Relaxed structures from a DFT study of a free-standing (111) film of 4 cation layers cut from polar orthorhombic (Pca21) Hf0.5Zr0.5O2; polar axis c, Hf and Zr in alternate planes, bare

They can include metastable forms, forms that only their symmetry keeps from distorting, and reference structures, such as a clean host or a free molecule. Many lattices were held, and may come from another functional. Learned potentials proposed many of the starting structures, and made any amorphous part.

A film (8 Hf, 32 O and 8 Zr atoms), relaxed in r2SCAN+rVV10:
48
Lattice="7.1419 0 0 3.5415 6.3552 0 0 0 25" pbc="T T F"
O 1.031 0.039 7.008
O 8.658 5.771 7.147
O 3.553 2.459 7.234
O 6.884 2.583 7.676
Zr 3.454 4.984 7.919
Hf 5.133 1.38 8.039
Zr 1.787 1.63 7.985
Hf 7.231 4.609 8.262
O 3.363 0.277 8.742
O 9.009 3.722 8.795
O 5.187 4.434 8.81
O 6.504 0.148 9.177
O 4.688 2.053 9.917
O 1.565 1.481 10.034
O 7.222 4.59 10.327
Zr 3.477 0.496 10.909
Zr 5.341 3.713 10.949
Hf 8.83 3.368 11.029
O 3.365 4.517 10.958
Hf 7.181 0.286 11.138
O 6.944 2.309 11.633
O 5.412 5.783 11.691
O 5.21 0.119 11.794
O 2.939 2.108 12.117
O 8.238 4.051 12.888
O 5.154 3.501 13.011
O 7.242 0.29 13.293
Zr 7.031 2.493 13.821
O 3.374 0.173 13.877
Zr 8.925 5.711 13.887
Hf 5.215 5.415 14.03
Hf 3.603 2.322 14.13
O 3.354 4.341 14.582
O 5.424 1.441 14.674
O 1.624 2.122 14.785
O 6.493 4.102 15.073
O 8.637 5.516 15.896
O 4.683 6.09 15.87
O 3.652 2.321 16.278
Zr 1.78 1.489 16.827
Hf 5.204 0.931 16.88
O 6.894 2.158 16.861
Zr 3.44 4.587 16.943
Hf 7.01 4.327 17.024
O 3.339 0.123 17.565
O 8.854 3.498 17.607
O 5.184 4.108 17.773
O 9.974 6.149 17.992

A film (8 Hf, 32 O and 8 Zr atoms), relaxed in r2SCAN+rVV10:
48
Lattice="7.1419 0 0 3.5415 6.3552 0 0 0 25.1" pbc="T T F"
O 8.797 5.209 7.013
O 4.729 6.268 7.191
O 3.56 2.554 7.305
O 7.091 2.534 7.69
Zr 3.387 4.956 7.942
Zr 1.864 1.578 8.04
Hf 5.189 1.873 8.322
Hf 7.364 4.563 8.307
O 3.593 0.3 8.721
O 5.298 4.037 8.749
O 9.069 3.673 9.027
O 6.406 0.206 9.19
O 1.615 1.372 10.082
O 4.59 2.118 10.188
O 7.236 4.639 10.409
Zr 3.511 0.443 10.945
O 3.406 4.541 11.028
Hf 8.873 3.32 11.122
Zr 5.406 3.775 11.101
Hf 7.171 0.272 11.182
O 6.977 2.314 11.659
O 5.43 5.79 11.798
O 5.224 0.136 11.896
O 2.893 2.067 12.237
O 8.23 4.057 12.964
O 5.178 3.477 13.105
O 7.261 0.295 13.357
Zr 7.057 2.476 13.894
O 3.387 0.159 14.011
Zr 8.946 5.705 13.972
Hf 5.224 5.412 14.133
Hf 3.612 2.297 14.216
O 3.366 4.328 14.645
O 5.449 1.428 14.763
O 1.629 2.122 14.887
O 6.494 4.076 15.166
O 8.655 5.492 15.982
O 4.671 6.086 15.957
O 3.666 2.309 16.363
Zr 1.793 1.478 16.92
Hf 5.214 0.911 16.965
O 6.902 2.14 16.979
Zr 3.446 4.57 17.033
Hf 7.02 4.303 17.111
O 3.346 0.108 17.645
O 8.868 3.477 17.699
O 5.192 4.106 17.861
O 9.971 6.124 18.087

A film (8 Hf, 32 O and 8 Zr atoms), relaxed in r2SCAN+rVV10:
48
Lattice="7.1419 0 0 3.5415 6.3552 0 0 0 25.1" pbc="T T F"
O 4.543 6.152 7.006
O 3.826 2.743 7.269
O 8.672 5.701 7.354
O 6.793 2.575 7.719
Zr 3.47 4.677 7.931
Hf 5.027 1.373 8.113
Zr 1.278 1.323 8.243
Hf 7.214 4.588 8.366
O 3.274 0.307 8.778
O 8.941 3.551 8.87
O 5.192 4.476 9.012
O 6.764 0.303 9.155
O 4.693 2.015 10.004
O 1.581 1.43 10.275
O 7.254 4.624 10.425
Zr 3.46 0.491 10.997
Zr 5.339 3.708 11.05
O 3.333 4.534 10.982
Hf 8.829 3.355 11.129
Hf 7.176 0.265 11.251
O 6.915 2.325 11.719
O 5.408 5.749 11.823
O 5.21 0.118 11.876
O 2.989 2.136 12.215
O 8.242 4.051 12.985
O 5.148 3.511 13.124
O 7.238 0.303 13.391
Zr 7.024 2.505 13.916
O 3.373 0.184 13.973
Zr 8.914 5.721 13.987
Hf 5.213 5.421 14.131
Hf 3.604 2.335 14.231
O 3.347 4.355 14.681
O 5.423 1.449 14.775
O 1.62 2.13 14.879
O 6.497 4.114 15.172
O 8.633 5.529 15.996
O 4.679 6.101 15.971
O 3.649 2.332 16.378
Zr 1.777 1.5 16.921
Hf 5.201 0.943 16.981
O 6.891 2.169 16.962
Zr 3.437 4.598 17.042
Hf 7.009 4.339 17.125
O 3.336 0.134 17.664
O 8.851 3.509 17.704
O 5.181 4.118 17.87
O 9.969 6.159 18.094
